Relaxed structures: GaGeTe on GaSe

In the stack, the two sheets are strained by up to about 3% to share a cell.

The stack (Ga32Ge14Se18Te14), relaxed in r2SCAN+rVV10:
78
Lattice="10.9865 0 0 -5.4933 9.5146 0 0 0 30.6612" pbc="T T F"
Se 0.002 2.113 6.964
Se 3.665 2.115 6.963
Se 7.323 2.113 6.963
Se -1.833 5.283 6.964
Se 1.833 5.287 6.964
Se 5.494 5.285 6.963
Se -3.663 8.457 6.964
Se -0.002 8.46 6.963
Se 3.661 8.459 6.964
Ga 0 -0.001 8.17
Ga 3.66 0.002 8.169
Ga 7.323 0 8.17
Ga 1.834 3.171 8.166
Ga 5.495 3.172 8.171
Ga 9.155 3.167 8.167
Ga -0.002 6.344 8.163
Ga 3.665 6.345 8.167
Ga 7.324 6.343 8.169
Ga 3.654 0.004 10.6
Ga 7.321 0.001 10.6
Ga 1.838 3.171 10.592
Ga 5.497 3.172 10.604
Ga 9.156 3.16 10.593
Ga -0.005 6.346 10.583
Ga 7.321 6.342 10.598
Ga 3.67 6.351 10.595
Ga 5.494 9.511 10.602
Se 0.012 2.116 11.799
Se 3.665 2.12 11.811
Se 7.326 2.111 11.813
Se -1.828 5.274 11.785
Se 1.83 5.295 11.778
Se 5.493 5.287 11.812
Se -3.663 8.452 11.813
Se -0.011 8.454 11.795
Se 3.657 8.462 11.81
Te 2.665 0.625 15.522
Te 9.715 1.982 15.532
Te 5.8 3.339 15.525
Te -2.044 6.07 15.548
Te 5.022 7.417 15.525
Te 1.104 8.781 15.542
Te 1.881 4.692 15.552
Ga 0.312 0.172 16.742
Ga 3.451 2.881 16.75
Ga -0.476 4.243 16.75
Ga 6.584 5.605 16.747
Ga 7.369 1.534 16.755
Ga 2.671 6.966 16.755
Ga -1.261 8.335 16.753
Ge 0.311 0.17 19.18
Ge 7.372 1.53 19.189
Ge 3.45 2.888 19.183
Ge -0.477 4.246 19.184
Ge 6.587 5.606 19.183
Ge 2.664 6.965 19.19
Ge -1.258 8.329 19.188
Ge 5.018 1.08 19.959
Ge 1.095 2.435 19.953
Ge 8.155 3.796 19.961
Ge 4.237 5.152 19.959
Ge 0.306 6.51 19.956
Ge -3.614 7.87 19.957
Ge 3.451 9.233 19.956
Ga 5.015 1.076 22.396
Ga 1.096 2.434 22.392
Ga 8.164 3.79 22.399
Ga 4.227 5.149 22.398
Ga 0.312 6.512 22.396
Ga -3.615 7.881 22.396
Ga 3.452 9.233 22.395
Te 2.663 0.625 23.62
Te 9.731 1.981 23.619
Te 5.803 3.341 23.618
Te 1.877 4.698 23.619
Te -2.044 6.062 23.616
Te 5.018 7.418 23.616
Te 1.096 8.779 23.615
